Relaxed structures: ScTlSe2O8

In ScTlSe2O8, every Tl atom was replaced by In or Cs. Each began in the structure of ScTlSe2O8, and the atoms and the lattice relaxed within its symmetry.

ScTlSe2O8 (P-3m1), unstable to distortion according to a learned potential, relaxed in r2SCAN (VASP):
{"group": "P-3m1", "cell": {"a": 5.521, "c": 7.812}, "sites": [["O", "2d", "1/3", "2/3", 0.0554], ["O", "6i", 0.1715, 0.343, 0.3365], ["Sc", "1b", 0, 0, 0.5], ["Se", "2d", "1/3", "2/3", 0.2628], ["Tl", "1a", 0, 0, 0]]}

ScTlSe2O8 (P-3m1), unstable to distortion according to a learned potential, relaxed in MS2 (VASP):
{"group": "P-3m1", "cell": {"a": 5.532, "c": 7.833}, "sites": [["O", "2d", "1/3", "2/3", 0.0542], ["O", "6i", 0.1709, 0.3417, 0.3359], ["Sc", "1b", 0, 0, 0.5], ["Se", "2d", "1/3", "2/3", 0.2624], ["Tl", "1a", 0, 0, 0]]}

ScInSe2O8 (P-3m1), unstable to distortion according to a learned potential, relaxed in PBEsol (VASP):
{"group": "P-3m1", "cell": {"a": 5.519, "c": 7.722}, "sites": [["In", "1a", 0, 0, 0], ["O", "2d", "1/3", "2/3", 0.0486], ["O", "6i", 0.17, 0.34, 0.3344], ["Sc", "1b", 0, 0, 0.5], ["Se", "2d", "1/3", "2/3", 0.2596]]}

ScInSe2O8 (P-3m1), unstable to distortion according to a learned potential, relaxed in MS2 (VASP):
{"group": "P-3m1", "cell": {"a": 5.532, "c": 7.762}, "sites": [["In", "1a", 0, 0, 0], ["O", "2d", "1/3", "2/3", 0.0498], ["O", "6i", 0.1708, 0.3416, 0.3342], ["Sc", "1b", 0, 0, 0.5], ["Se", "2d", "1/3", "2/3", 0.2598]]}

ScCsSe2O8 (P-3m1), unstable to distortion according to a learned potential, relaxed in PBEsol (VASP):
{"group": "P-3m1", "cell": {"a": 5.539, "c": 8.487}, "sites": [["Cs", "1a", 0, 0, 0], ["O", "2d", "1/3", "2/3", 0.0922], ["O", "6i", 0.1703, 0.3407, 0.3507], ["Sc", "1b", 0, 0, 0.5], ["Se", "2d", "1/3", "2/3", 0.2844]]}

ScCsSe2O8 (P-3m1), unstable to distortion according to a learned potential, relaxed in MS2 (VASP):
{"group": "P-3m1", "cell": {"a": 5.555, "c": 8.585}, "sites": [["Cs", "1a", 0, 0, 0], ["O", "2d", "1/3", "2/3", 0.096], ["O", "6i", 0.1712, 0.3423, 0.3514], ["Sc", "1b", 0, 0, 0.5], ["Se", "2d", "1/3", "2/3", 0.2861]]}

ScCsSe2O8 (P-3m1), held on the lattice of ScTlSe2O8, relaxed in r2SCAN (VASP):
{"group": "P-3m1", "cell": {"a": 5.521, "c": 7.814}, "sites": [["Cs", "1a", 0, 0, 0], ["O", "2d", "1/3", "2/3", 0.06], ["O", "6i", 0.1721, 0.3441, 0.3407], ["Sc", "1b", 0, 0, 0.5], ["Se", "2d", "1/3", "2/3", 0.267]]}

ScCsSe2O8 (P-3m1), held on the lattice of ScTlSe2O8, relaxed in PBEsol (VASP):
{"group": "P-3m1", "cell": {"a": 5.519, "c": 7.797}, "sites": [["Cs", "1a", 0, 0, 0], ["O", "2d", "1/3", "2/3", 0.0576], ["O", "6i", 0.1706, 0.3413, 0.3401], ["Sc", "1b", 0, 0, 0.5], ["Se", "2d", "1/3", "2/3", 0.2662]]}

ScCsSe2O8 (P-3m1), held on the lattice of ScTlSe2O8, relaxed in MS2 (VASP):
{"group": "P-3m1", "cell": {"a": 5.532, "c": 7.834}, "sites": [["Cs", "1a", 0, 0, 0], ["O", "2d", "1/3", "2/3", 0.0588], ["O", "6i", 0.1715, 0.343, 0.34], ["Sc", "1b", 0, 0, 0.5], ["Se", "2d", "1/3", "2/3", 0.2666]]}
